Relaxed structures from a DFT study of B on Zr's site in HfZrO4 (P21)

They can include metastable forms and reference structures, such as a clean host or a free molecule. Learned potentials proposed many of the starting structures, and made any amorphous part.

A periodic cell (BHf16O64Zr15, net moment 1 μB), relaxed in HSE06:
96
Lattice="-0.0046 0 10.5321 10.0993 0 5.2652 -0.0023 10.1551 5.266" pbc="T T T"
O 2.237 1.041 1.93
O 2.85 3.065 3.137
O 5.238 1.232 3.837
O 0.172 6.379 3.845
O 0.089 1.179 3.978
O 0.013 3.918 4.189
O 2.841 5.769 4.53
O 2.871 0.655 4.567
O 7.942 0.717 4.606
Hf 3.829 2.466 5.083
Hf 1.128 0.016 5.425
Hf 1.13 5.072 5.416
O 7.135 3.212 5.919
O 2.171 3.258 5.926
O 2.236 8.475 6.031
O 4.833 1.241 6.443
O 9.761 1.236 6.466
O 4.848 6.321 6.464
O 4.813 3.782 6.679
O 2.163 0.724 7.185
O 7.191 0.682 7.218
O 7.205 5.74 7.18
O 2.169 5.841 7.172
Zr 1.165 2.545 7.736
Zr 6.223 2.517 7.702
Zr 6.258 7.548 7.756
Zr 1.147 7.619 7.75
Zr 8.957 4.98 8.062
Zr 3.836 5.075 8.055
Zr 3.895 10.103 8.103
Zr 8.901 0.012 8.181
O 7.889 3.216 8.589
O 2.854 3.259 8.648
O 2.843 8.338 8.622
O 7.92 8.357 8.611
O 5.189 1.247 9.088
O 0.16 6.322 9.13
O 5.18 6.326 9.113
O 0.184 1.29 9.157
O 0.209 3.802 9.289
O 5.255 3.797 9.289
O 0.173 8.83 9.347
O 5.213 8.861 9.356
O 2.848 0.722 9.81
O 2.818 5.764 9.84
O 7.86 5.864 9.788
O 7.817 0.724 9.854
Hf 3.953 2.501 10.274
Hf 8.939 2.519 10.342
Hf 8.907 7.621 10.342
Hf 3.832 7.578 10.374
Hf 1.18 0.021 10.681
Hf 6.235 5.065 10.687
Hf 6.236 10.127 10.725
Hf 1.113 5.025 10.75
O 7.233 3.28 11.244
O 2.18 8.339 11.256
O 7.238 8.333 11.254
O 2.228 3.134 11.373
O 4.857 1.239 11.724
O 4.844 6.323 11.744
O 9.893 6.383 11.739
O 9.883 1.284 11.804
O 4.85 3.789 11.905
O 9.931 3.82 11.995
O 4.866 8.856 11.968
O 9.933 8.957 11.963
O 2.161 5.774 12.447
O 7.21 5.796 12.446
O 7.208 0.712 12.488
B 2.344 2.421 12.574
Zr 6.213 2.529 12.971
Zr 1.161 7.615 12.99
Zr 6.233 7.604 13.012
Zr 8.915 0.019 13.347
Zr 3.863 5.085 13.29
Zr 8.906 5.086 13.32
Zr 3.836 10.116 13.307
O 7.885 3.282 13.872
O 2.852 8.308 13.896
O 7.905 8.313 13.914
O 5.209 6.326 14.373
O 5.128 3.782 14.566
O 0.197 8.917 14.607
O 5.198 8.857 14.627
O 7.877 5.782 15.092
Hf 8.887 2.611 15.604
Hf 3.849 7.581 15.644
Hf 8.902 7.57 15.647
Hf 6.179 5.036 15.968
Hf 6.203 10.096 16
O 7.229 8.318 16.528
O 9.921 6.341 17.013
O 9.753 3.82 17.053
O 9.895 8.889 17.219
O 4.876 8.837 17.267

A periodic cell (BHf16O64Zr15, charge -1), relaxed in HSE06:
96
Lattice="-0.0046 0 10.5321 10.0993 0 5.2652 -0.0023 10.1551 5.266" pbc="T T T"
O 2.276 1.038 1.946
O 2.839 3.076 3.15
O 5.216 1.236 3.82
O 0.177 6.384 3.849
O 0.114 1.199 3.993
O 0.007 3.922 4.19
O 7.867 0.716 4.533
O 2.843 5.765 4.541
O 2.877 0.646 4.569
Hf 3.824 2.459 5.087
Hf 1.116 0.03 5.419
Hf 1.129 5.062 5.42
O 2.167 3.248 5.927
O 7.15 3.204 5.928
O 2.241 8.473 6.048
O 4.827 1.237 6.444
O 9.803 1.173 6.436
O 4.849 6.317 6.463
O 4.823 3.78 6.685
O 2.154 0.721 7.183
O 7.188 0.69 7.193
O 7.2 5.74 7.184
O 2.174 5.815 7.176
Zr 1.155 2.539 7.749
Zr 6.227 2.513 7.702
Zr 1.159 7.595 7.748
Zr 6.26 7.551 7.75
Zr 8.969 0.068 8.078
Zr 8.955 4.998 8.063
Zr 3.84 5.067 8.065
Zr 3.898 10.096 8.091
O 7.889 3.224 8.584
O 2.859 3.256 8.644
O 2.858 8.324 8.622
O 7.922 8.338 8.601
O 5.176 1.243 9.079
O 0.164 1.282 9.143
O 0.154 6.314 9.134
O 5.183 6.324 9.115
O 0.223 3.78 9.319
O 5.253 3.79 9.305
O 0.195 8.843 9.319
O 5.218 8.853 9.354
O 2.822 0.737 9.814
O 7.826 0.742 9.802
O 2.822 5.767 9.842
O 7.852 5.865 9.806
Hf 3.936 2.489 10.283
Hf 8.942 2.512 10.338
Hf 3.831 7.583 10.382
Hf 8.911 7.608 10.353
Hf 1.113 0.048 10.72
Hf 6.236 5.063 10.697
Hf 6.232 10.129 10.713
Hf 1.094 5.048 10.761
O 7.232 8.333 11.246
O 7.241 3.286 11.252
O 2.179 8.341 11.258
O 2.222 3.139 11.386
O 4.871 1.236 11.706
O 4.844 6.319 11.744
O 9.891 6.346 11.741
O 9.872 1.291 11.812
O 4.856 3.784 11.926
O 9.936 3.813 12.008
O 4.861 8.853 11.979
O 9.946 8.87 11.972
O 7.208 0.715 12.447
O 2.155 5.779 12.456
O 7.21 5.788 12.46
B 2.342 2.422 12.588
Zr 6.234 2.523 12.984
Zr 1.147 7.637 12.99
Zr 6.243 7.609 13.02
Zr 3.86 5.09 13.294
Zr 8.896 5.053 13.345
Zr 3.812 10.111 13.32
Zr 8.895 0.024 13.35
O 7.895 3.266 13.896
O 2.847 8.303 13.9
O 7.909 8.341 13.884
O 5.206 6.327 14.374
O 5.127 3.78 14.577
O 0.176 8.919 14.609
O 5.196 8.858 14.625
O 7.87 5.81 15.094
Hf 3.838 7.59 15.65
Hf 8.903 7.61 15.615
Hf 8.941 2.54 15.692
Hf 6.193 5.031 15.965
Hf 6.229 10.108 15.97
O 7.231 8.323 16.515
O 9.923 6.398 17.01
O 9.734 3.91 17.053
O 9.893 8.914 17.203
O 4.886 8.839 17.257

A periodic cell (BHf16O64Zr15, net moment 1 μB), relaxed in HSE06:
96
Lattice="-0.0046 0 10.5321 10.0993 0 5.2652 -0.0023 10.1551 5.266" pbc="T T T"
O 2.25 1.052 1.96
O 2.83 3.085 3.151
O 5.196 1.233 3.824
O 0.167 6.361 3.852
O 0.038 1.211 3.963
O 0.014 3.89 4.19
O 7.852 0.723 4.526
O 2.835 5.775 4.543
O 2.833 0.668 4.56
Hf 3.815 2.471 5.089
Hf 1.129 5.062 5.424
O 2.158 3.25 5.935
O 7.149 3.208 5.936
O 2.263 8.495 6.062
O 9.786 1.152 6.431
O 4.809 1.249 6.452
O 4.852 6.332 6.466
O 4.811 3.796 6.674
O 2.167 0.703 7.212
O 7.148 0.688 7.197
O 7.199 5.739 7.185
O 2.167 5.816 7.175
Zr 1.158 2.538 7.748
Zr 6.207 2.545 7.696
Zr 6.266 7.551 7.747
Zr 1.166 7.592 7.755
Zr 8.948 4.984 8.051
Zr 3.835 5.073 8.068
Zr 3.887 10.096 8.077
O 2.864 3.247 8.64
O 7.873 3.223 8.609
O 2.859 8.331 8.625
O 7.92 8.345 8.605
O 5.237 1.247 9.113
O 0.16 1.277 9.133
O 0.158 6.326 9.14
O 5.182 6.335 9.116
O 0.22 3.783 9.312
O 5.245 3.803 9.295
O 0.193 8.879 9.325
O 5.211 8.858 9.345
O 2.843 0.738 9.825
O 7.983 0.697 9.805
O 2.819 5.771 9.84
O 7.846 5.86 9.804
Hf 3.948 2.496 10.287
Hf 8.893 2.59 10.4
Hf 3.838 7.58 10.375
Hf 8.902 7.595 10.352
Hf 1.124 0.044 10.713
Hf 6.217 5.078 10.693
Hf 6.207 10.134 10.697
Hf 1.094 5.045 10.762
Hf 1.172 10.117 10.756
O 7.206 3.293 11.255
O 2.181 8.332 11.269
O 7.243 8.36 11.253
O 2.228 3.141 11.382
O 4.87 1.237 11.721
O 4.838 6.326 11.747
O 9.889 6.339 11.745
O 9.909 1.283 11.765
O 4.846 3.789 11.927
O 9.911 3.806 12.007
O 9.958 8.845 11.958
O 4.856 8.857 11.97
O 7.233 0.745 12.426
O 2.153 5.777 12.458
O 7.202 5.791 12.452
B 2.342 2.433 12.583
Zr 6.217 2.532 13.004
Zr 1.152 7.614 13.019
Zr 6.227 7.603 13.013
Zr 8.875 10.141 13.223
Zr 8.896 0.018 13.35
Zr 3.852 5.092 13.299
Zr 3.844 10.118 13.341
Zr 8.888 5.069 13.351
O 7.885 3.276 13.898
O 2.858 8.308 13.903
O 7.914 8.315 13.865
O 5.203 6.327 14.376
O 5.124 3.78 14.577
O 0.18 8.905 14.619
O 5.215 8.863 14.624
O 7.874 5.818 15.095
Hf 3.846 7.596 15.648
Hf 8.919 7.618 15.621
Hf 8.933 2.543 15.68
Hf 6.195 5.041 15.962
Hf 6.252 10.113 15.983
O 7.252 8.339 16.517
O 9.922 6.391 17.013
O 9.737 3.895 17.054
O 4.918 8.866 17.245
O 9.908 8.897 17.233

A periodic cell (BHf16O64Zr15, charge +3), relaxed in DD-RSH-CAM:
96
Lattice="-0.0046 0 10.5321 10.0993 0 5.2652 -0.0023 10.1551 5.266" pbc="T T T"
B 0.396 2.371 2.113
O 5.287 1.264 3.931
O 0.187 6.428 3.888
O 2.809 0.829 4.381
Hf 3.906 2.413 5.296
Hf 1.186 5.141 5.485
O 2.247 3.364 5.92
O 7.191 3.27 5.999
O 2.3 8.579 6.08
O 10.077 1.367 6.33
O 4.934 1.217 6.533
O 4.922 6.296 6.455
O 4.866 3.767 6.786
O 2.28 9.777 6.884
O 2.36 0.855 7.099
O 7.315 0.816 7.15
O 7.257 5.795 7.159
O 2.235 5.962 7.199
Zr 1.214 2.553 7.7
Zr 6.244 2.564 7.808
Zr 6.31 7.523 7.764
Zr 1.161 7.699 7.816
Zr 8.935 0.043 8.014
Zr 3.83 5.089 8.106
Zr 8.959 5.07 8.155
Zr 4.024 10.034 8.175
O 10.055 1.728 8.59
O 7.916 8.403 8.638
O 2.776 3.349 8.728
O 7.793 3.411 8.709
O 2.912 8.282 8.739
O 0.125 1.293 8.946
O 5.198 6.331 9.121
O 5.229 1.259 9.167
O 0.205 6.433 9.156
O 0.237 9.054 9.325
O 5.189 3.8 9.39
O 5.259 8.88 9.375
O 0.084 3.857 9.454
O 10.069 4.039 9.584
O 2.811 0.806 9.776
O 7.937 0.761 9.784
O 7.841 5.951 9.795
O 2.838 5.784 9.907
Hf 8.92 2.573 10.341
Hf 3.92 2.497 10.369
Hf 3.912 7.554 10.411
Hf 8.942 7.644 10.382
Hf 1.084 0.079 10.467
Hf 6.284 5.049 10.697
Hf 6.306 10.147 10.733
Hf 1.167 5.047 10.769
Hf 1.338 10.08 10.764
O 2.136 3.162 11.331
O 7.242 3.302 11.299
O 7.296 8.405 11.3
O 2.305 8.387 11.361
O 10.059 1.266 11.533
O 4.822 1.218 11.799
O 4.921 6.316 11.779
O 9.941 6.413 11.786
O 9.936 8.948 11.885
O 4.795 3.775 12.012
O 4.943 8.86 12.012
O 9.967 3.822 12.106
O 7.254 0.825 12.431
O 7.274 5.833 12.446
O 2.208 5.776 12.49
O 1.848 2.595 12.622
Zr 6.187 2.548 13.015
Zr 6.346 7.624 13.019
Zr 1.226 7.577 13.055
Zr 3.944 5.21 13.305
Zr 8.933 5.125 13.378
Zr 3.92 10.108 13.366
O 7.988 8.38 13.918
O 7.756 3.398 13.967
O 2.868 8.388 13.992
O 5.271 6.361 14.393
O 0.182 8.907 14.543
O 4.868 3.789 14.623
O 5.294 8.879 14.636
O 7.956 0.732 15.06
O 2.842 5.901 15.059
O 7.889 5.894 15.109
Hf 8.819 2.556 15.588
Hf 4.02 7.572 15.636
Hf 8.956 7.639 15.657
Hf 6.251 5.028 15.989
Hf 6.291 10.153 15.995
O 7.346 8.442 16.584
O 9.944 6.285 17.036
O 10.01 8.852 17.227
O 4.949 8.812 17.257
O 9.855 3.612 17.389
Zr 8.88 10.111 18.499

A periodic cell (BHf16O64Zr15, charge +2, net moment 1 μB), relaxed in DD-RSH-CAM:
96
Lattice="-0.0046 0 10.5321 10.0993 0 5.2652 -0.0023 10.1551 5.266" pbc="T T T"
O 0.064 1.384 1.263
O 2.052 0.534 2.033
B 1.026 1.465 2.38
O 2.578 3.264 3.117
O 0.34 1.289 3.606
O 0.144 6.411 3.819
O 5.26 1.289 3.861
O 2.901 0.77 4.559
O 7.961 0.772 4.597
Hf 3.897 2.474 5.227
Hf 1.21 0.025 5.422
Hf 6.278 -0.001 5.426
Hf 1.135 5.123 5.433
O 7.179 3.275 5.933
O 2.23 3.347 5.98
O 2.195 8.358 5.965
O 4.865 6.337 6.442
O 4.91 1.267 6.49
O 4.842 3.803 6.714
O 2.242 0.811 7.183
O 7.272 0.786 7.165
O 7.221 5.8 7.156
O 2.166 5.869 7.189
Zr 1.178 2.587 7.726
Zr 6.272 2.589 7.697
Zr 1.171 7.678 7.709
Zr 6.26 7.564 7.76
Zr 8.966 5.031 8.047
Zr 3.808 5.098 8.077
Zr 3.918 10.111 8.117
O 7.917 3.282 8.593
O 2.848 8.359 8.635
O 7.871 8.454 8.632
O 2.818 3.31 8.812
O 0.172 1.322 9.091
O 5.263 1.292 9.126
O 0.127 6.416 9.11
O 5.15 6.358 9.099
O 5.286 3.83 9.283
O 0.207 3.855 9.298
O 0.157 8.938 9.344
O 5.194 8.902 9.373
O 10.091 3.966 9.489
O 7.964 0.759 9.825
O 2.793 5.835 9.824
O 7.809 5.938 9.764
O 2.864 0.802 9.878
Hf 4.071 2.476 10.262
Hf 8.894 7.641 10.337
Hf 8.888 2.613 10.377
Hf 3.822 7.615 10.364
Hf 0.985 5.266 10.648
Hf 6.226 5.13 10.665
O 7.206 3.348 11.254
O 2.199 8.419 11.271
O 7.248 8.393 11.277
O 9.996 1.353 11.64
O 4.847 6.367 11.736
O 9.885 6.397 11.729
O 4.866 1.251 11.767
O 4.707 3.788 11.897
O 9.911 8.947 11.929
O 9.913 3.844 12.016
O 4.885 8.9 11.996
O 7.258 0.844 12.448
O 2.134 5.812 12.376
O 7.197 5.838 12.43
O 1.794 2.866 12.711
Zr 6.193 2.58 13.013
Zr 6.228 7.644 13.008
Zr 1.147 7.673 13.009
Zr 8.905 0.055 13.33
Zr 8.874 5.121 13.314
Zr 3.846 5.212 13.262
Zr 3.861 10.131 13.333
Zr 8.864 10.153 13.332
O 7.847 3.355 13.924
O 2.846 8.396 13.898
O 7.88 8.416 13.899
O 5.199 6.378 14.353
O 4.989 3.821 14.559
O 0.162 8.921 14.575
O 5.212 8.916 14.644
O 2.809 5.832 15.012
O 7.858 5.898 15.068
Hf 8.95 2.623 15.634
Hf 3.872 7.603 15.643
Hf 8.882 7.695 15.63
Hf 1.193 10.11 15.897
Hf 6.211 5.074 15.954
Hf 6.266 10.139 16.011
O 7.257 8.418 16.562
O 9.759 4.011 16.99
O 9.895 6.513 16.997
O 9.941 8.99 17.239
O 4.903 8.867 17.268

A periodic cell (BHf16O64Zr15, charge +1), relaxed in DD-RSH-CAM:
96
Lattice="-0.0046 0 10.5321 10.0993 0 5.2652 -0.0023 10.1551 5.266" pbc="T T T"
O 2.288 1.086 1.962
O 2.877 3.105 3.157
O 5.189 1.23 3.805
O 0.139 6.199 3.846
O 0.253 2.259 3.864
O 0.114 3.677 4.092
O 7.826 0.752 4.492
O 2.815 5.804 4.529
O 2.842 0.676 4.568
Hf 3.82 2.466 5.088
Hf 1.178 5.042 5.463
O 7.179 3.245 5.97
O 2.194 3.288 5.971
O 2.284 8.513 6.081
O 9.772 1.12 6.409
O 4.831 1.262 6.436
O 4.878 6.342 6.444
O 4.835 3.808 6.693
O 2.191 5.848 7.136
O 7.145 0.719 7.174
O 2.223 0.754 7.233
O 7.221 5.788 7.156
Zr 6.197 2.554 7.703
Zr 1.188 7.602 7.73
Zr 6.249 7.569 7.745
Zr 1.156 2.536 7.752
Zr 8.865 4.954 7.994
Zr 3.84 5.056 8.071
Zr 3.874 10.101 8.072
O 7.896 8.358 8.627
O 2.831 3.274 8.661
O 7.826 3.286 8.654
O 2.82 8.365 8.661
O 5.222 1.247 9.103
O 0.15 1.253 9.106
O 5.172 6.334 9.093
O 0.151 6.427 9.12
O 0.207 3.809 9.299
O 5.204 3.802 9.316
O 5.189 8.861 9.35
O 0.141 9.15 9.346
O 2.83 0.743 9.831
O 7.983 0.725 9.756
O 2.801 5.798 9.816
O 7.829 5.852 9.789
Hf 3.923 2.479 10.305
Hf 8.877 7.55 10.367
Hf 3.846 7.564 10.368
Hf 8.803 2.476 10.492
Hf 1.118 0.019 10.707
Hf 6.203 5.072 10.69
Hf 6.199 10.139 10.685
Hf 1.099 5.045 10.766
Hf 1.272 10.068 10.842
O 7.176 3.336 11.287
O 2.211 8.325 11.327
O 7.273 8.396 11.271
O 2.234 3.173 11.41
O 4.916 1.249 11.709
O 9.965 1.234 11.72
O 4.853 6.329 11.734
O 9.924 6.321 11.728
O 4.846 3.797 11.951
O 9.901 3.79 11.985
O 9.964 8.824 11.986
O 4.879 8.858 11.989
O 7.32 0.836 12.366
O 2.171 5.779 12.445
O 7.237 5.84 12.426
B 2.35 2.452 12.604
Zr 6.208 2.548 13.022
Zr 6.233 7.597 13.013
Zr 1.151 7.54 13.066
Zr 8.832 10.134 13.19
Zr 3.86 5.081 13.295
Zr 8.89 5.097 13.357
Zr 3.864 10.107 13.358
O 7.863 3.34 13.915
O 2.841 8.329 13.925
O 7.912 8.36 13.865
O 5.195 6.328 14.355
O 5.127 3.788 14.599
O 5.217 8.864 14.643
O 0.17 8.837 14.658
O 7.871 5.884 15.078
Hf 3.853 7.598 15.648
Hf 8.937 7.672 15.628
Hf 8.923 2.54 15.662
Hf 6.208 5.047 15.943
Hf 6.264 10.13 15.971
O 7.291 8.397 16.543
O 9.728 3.896 17.036
O 9.942 6.397 16.987
O 4.937 8.878 17.261
O 9.958 8.866 17.288
Zr 8.885 10.137 18.615

A periodic cell (BHf16O64Zr15, net moment 1 μB), relaxed in DD-RSH-CAM:
96
Lattice="-0.0046 0 10.5321 10.0993 0 5.2652 -0.0023 10.1551 5.266" pbc="T T T"
O 2.257 1.071 1.92
O 2.859 3.079 3.135
O 5.224 1.228 3.817
O 0.153 6.37 3.823
O 0.071 1.16 3.983
O 2.826 5.78 4.513
O 2.857 0.67 4.555
O 7.929 0.738 4.596
Hf 3.826 2.453 5.087
Hf 1.126 0.008 5.428
Hf 1.132 5.06 5.417
O 7.148 3.224 5.938
O 2.186 3.276 5.935
O 2.251 8.483 6.043
O 4.854 1.232 6.426
O 4.867 6.315 6.445
O 9.771 1.211 6.462
O 4.831 3.777 6.696
O 2.181 0.749 7.171
O 7.21 0.693 7.204
O 7.234 5.768 7.164
O 2.191 5.859 7.157
Zr 1.165 2.535 7.74
Zr 6.223 2.503 7.705
Zr 6.265 7.538 7.76
Zr 1.146 7.603 7.757
Zr 3.833 5.064 8.049
Zr 8.954 4.964 8.051
Zr 3.89 10.093 8.11
O 7.875 3.232 8.594
O 2.819 8.357 8.633
O 7.891 8.389 8.635
O 2.839 3.278 8.658
O 5.165 1.241 9.058
O 0.139 6.312 9.102
O 5.163 6.322 9.091
O 0.175 1.283 9.15
O 0.203 3.796 9.295
O 5.246 3.789 9.304
O 0.157 8.813 9.367
O 5.185 8.861 9.379
O 10.089 3.916 9.466
O 2.836 0.731 9.804
O 7.789 0.744 9.834
O 2.803 5.785 9.819
O 7.834 5.885 9.772
Hf 3.952 2.486 10.267
Hf 8.934 2.503 10.345
Hf 8.894 7.599 10.341
Hf 3.821 7.569 10.375
Hf 1.117 5.021 10.747
Hf 6.238 5.054 10.684
Hf 6.246 10.117 10.721
O 7.253 3.296 11.258
O 7.25 8.347 11.272
O 2.197 8.359 11.274
O 2.252 3.161 11.383
O 4.879 1.237 11.706
O 4.855 6.314 11.728
O 9.905 6.371 11.722
O 9.893 1.283 11.806
O 4.869 3.78 11.922
O 9.947 3.816 12.009
O 4.88 8.847 11.998
O 9.957 8.942 11.993
O 2.18 5.788 12.433
O 7.226 5.814 12.433
O 7.227 0.732 12.477
B 2.363 2.429 12.569
Zr 6.218 2.516 12.974
Zr 1.164 7.604 12.993
Zr 6.232 7.592 13.013
Zr 3.862 5.072 13.285
Zr 8.903 5.072 13.312
Zr 3.825 10.102 13.303
Zr 8.912 0.015 13.352
Zr 8.891 10.143 13.455
O 7.872 3.293 13.886
O 2.827 8.329 13.912
O 7.882 8.333 13.926
O 5.193 6.321 14.354
O 5.118 3.78 14.582
O 0.176 8.905 14.627
O 5.181 8.852 14.647
O 7.868 5.792 15.078
Hf 8.88 2.617 15.599
Hf 3.841 7.568 15.643
Hf 8.893 7.556 15.649
Hf 1.186 10.143 15.94
Hf 6.186 5.025 15.963
Hf 6.209 10.078 16.003
O 7.245 8.33 16.547
O 9.753 3.843 17.044
O 9.949 6.353 16.99
O 9.913 8.891 17.248
O 4.895 8.834 17.292

A periodic cell (BHf16O64Zr15, charge -1), relaxed in DD-RSH-CAM:
96
Lattice="-0.0046 0 10.5321 10.0993 0 5.2652 -0.0023 10.1551 5.266" pbc="T T T"
O 2.317 1.083 1.938
O 2.851 3.1 3.152
O 5.201 1.231 3.797
O 0.153 6.373 3.823
O 0.09 1.172 3.994
O 7.849 0.736 4.516
O 2.825 5.78 4.523
O 2.86 0.66 4.559
Hf 3.818 2.447 5.081
Hf 1.118 0.016 5.421
Hf 1.134 5.047 5.424
O 7.164 3.218 5.948
O 2.185 3.264 5.938
O 2.256 8.489 6.062
O 4.844 1.237 6.419
O 9.808 1.155 6.421
O 4.868 6.313 6.443
O 4.838 3.777 6.707
O 2.174 0.745 7.17
O 7.206 0.713 7.176
O 2.2 5.843 7.159
O 7.226 5.765 7.171
Zr 6.225 2.502 7.705
Zr 1.16 2.526 7.76
Zr 6.265 7.54 7.754
Zr 1.159 7.582 7.756
Zr 8.963 0.056 8.071
Zr 8.948 4.978 8.06
Zr 3.841 5.058 8.062
Zr 3.888 10.085 8.091
O 7.869 3.245 8.598
O 2.836 8.342 8.636
O 7.899 8.362 8.621
O 2.842 3.278 8.654
O 5.152 1.235 9.049
O 0.153 1.268 9.129
O 0.135 6.296 9.108
O 5.169 6.32 9.091
O 0.21 3.765 9.336
O 5.238 3.782 9.324
O 0.179 8.824 9.336
O 5.189 8.859 9.373
O 10.076 3.92 9.482
O 2.799 0.75 9.799
O 7.795 0.762 9.78
O 2.802 5.789 9.823
O 7.83 5.88 9.789
Hf 3.933 2.467 10.279
Hf 8.929 2.49 10.341
Hf 3.823 7.57 10.379
Hf 8.901 7.591 10.355
Hf 1.11 0.03 10.716
Hf 6.235 5.047 10.697
Hf 6.235 10.121 10.712
Hf 1.098 5.036 10.756
O 7.264 3.3 11.269
O 2.197 8.358 11.277
O 7.248 8.351 11.262
O 2.255 3.173 11.397
O 4.901 1.234 11.681
O 4.856 6.31 11.726
O 9.91 6.337 11.718
O 9.889 1.288 11.804
O 4.878 3.777 11.951
O 9.96 3.807 12.033
O 4.875 8.845 12.004
O 9.962 8.856 11.996
O 7.234 0.736 12.434
O 2.175 5.798 12.439
O 7.229 5.811 12.444
B 2.37 2.443 12.585
Zr 6.241 2.511 12.989
Zr 1.147 7.619 12.991
Zr 6.245 7.601 13.023
Zr 8.893 0.014 13.348
Zr 8.89 5.037 13.337
Zr 3.862 5.081 13.291
Zr 3.806 10.099 13.313
O 7.877 3.286 13.908
O 2.822 8.324 13.915
O 7.888 8.364 13.897
O 5.192 6.323 14.351
O 5.116 3.782 14.599
O 0.155 8.912 14.634
O 5.174 8.852 14.648
O 7.854 5.823 15.077
Hf 8.897 7.591 15.615
Hf 8.935 2.527 15.695
Hf 3.83 7.577 15.654
Hf 6.197 5.017 15.965
Hf 6.232 10.09 15.97
O 7.252 8.338 16.533
O 9.949 6.396 16.984
O 9.739 3.904 17.061
O 9.912 8.908 17.23
O 4.904 8.832 17.285

A periodic cell (BHf16O64Zr15, net moment 1 μB), relaxed in DD-RSH-CAM:
96
Lattice="-0.0046 0 10.5321 10.0993 0 5.2652 -0.0023 10.1551 5.266" pbc="T T T"
O 2.292 1.092 1.95
O 2.838 3.109 3.158
O 5.184 1.227 3.8
O 0.144 6.351 3.829
O 0.059 1.202 3.932
O 7.833 0.745 4.509
O 2.812 5.793 4.526
O 2.828 0.676 4.553
Hf 3.81 2.456 5.087
Hf 1.127 5.048 5.427
O 2.176 3.269 5.946
O 7.164 3.224 5.955
O 2.276 8.513 6.082
O 9.789 1.13 6.409
O 4.829 1.247 6.429
O 4.87 6.327 6.446
O 4.828 3.793 6.696
O 2.189 0.725 7.193
O 7.166 0.712 7.182
O 2.192 5.844 7.159
O 7.223 5.762 7.169
Zr 6.204 2.537 7.698
Zr 1.16 2.523 7.75
Zr 6.27 7.538 7.752
Zr 1.164 7.578 7.763
Zr 8.938 4.964 8.052
Zr 3.831 5.061 8.064
Zr 3.882 10.082 8.073
O 7.849 3.242 8.621
O 2.844 3.268 8.649
O 2.832 8.35 8.645
O 7.896 8.368 8.626
O 5.212 1.237 9.082
O 0.148 1.263 9.111
O 0.138 6.315 9.117
O 5.166 6.326 9.098
O 0.207 3.77 9.326
O 5.229 3.793 9.316
O 0.169 8.867 9.348
O 5.185 8.86 9.365
O 10.078 3.896 9.482
O 7.956 0.707 9.794
O 2.821 0.752 9.809
O 2.8 5.792 9.823
O 7.823 5.878 9.789
Hf 3.942 2.475 10.285
Hf 8.882 2.56 10.401
Hf 3.832 7.566 10.373
Hf 8.894 7.581 10.358
Hf 1.121 0.024 10.706
Hf 6.218 5.065 10.692
Hf 6.21 10.127 10.694
Hf 1.096 5.034 10.757
Hf 1.181 10.101 10.754
O 7.232 3.312 11.271
O 2.202 8.35 11.291
O 7.267 8.387 11.276
O 2.258 3.175 11.394
O 4.904 1.235 11.693
O 9.929 1.271 11.741
O 4.852 6.319 11.73
O 9.904 6.327 11.726
O 4.867 3.784 11.951
O 9.922 3.79 12.027
O 4.872 8.849 11.994
O 9.967 8.83 11.983
O 7.261 0.771 12.41
O 2.17 5.791 12.444
O 7.221 5.818 12.437
B 2.367 2.451 12.582
Zr 6.22 2.52 13.008
Zr 1.153 7.595 13.025
Zr 6.227 7.593 13.017
Zr 8.864 10.131 13.223
Zr 8.892 0.003 13.347
Zr 3.852 5.081 13.296
Zr 8.882 5.056 13.346
Zr 3.839 10.103 13.336
O 7.864 3.301 13.911
O 2.834 8.33 13.922
O 7.89 8.344 13.88
O 5.187 6.323 14.355
O 5.113 3.778 14.597
O 0.161 8.896 14.644
O 5.195 8.857 14.649
O 7.856 5.834 15.078
Hf 8.915 7.601 15.626
Hf 8.927 2.529 15.678
Hf 3.837 7.585 15.655
Hf 6.198 5.028 15.959
Hf 6.265 10.102 15.977
O 7.272 8.355 16.537
O 9.946 6.388 16.99
O 9.74 3.888 17.061
O 4.934 8.853 17.275
O 9.931 8.889 17.263
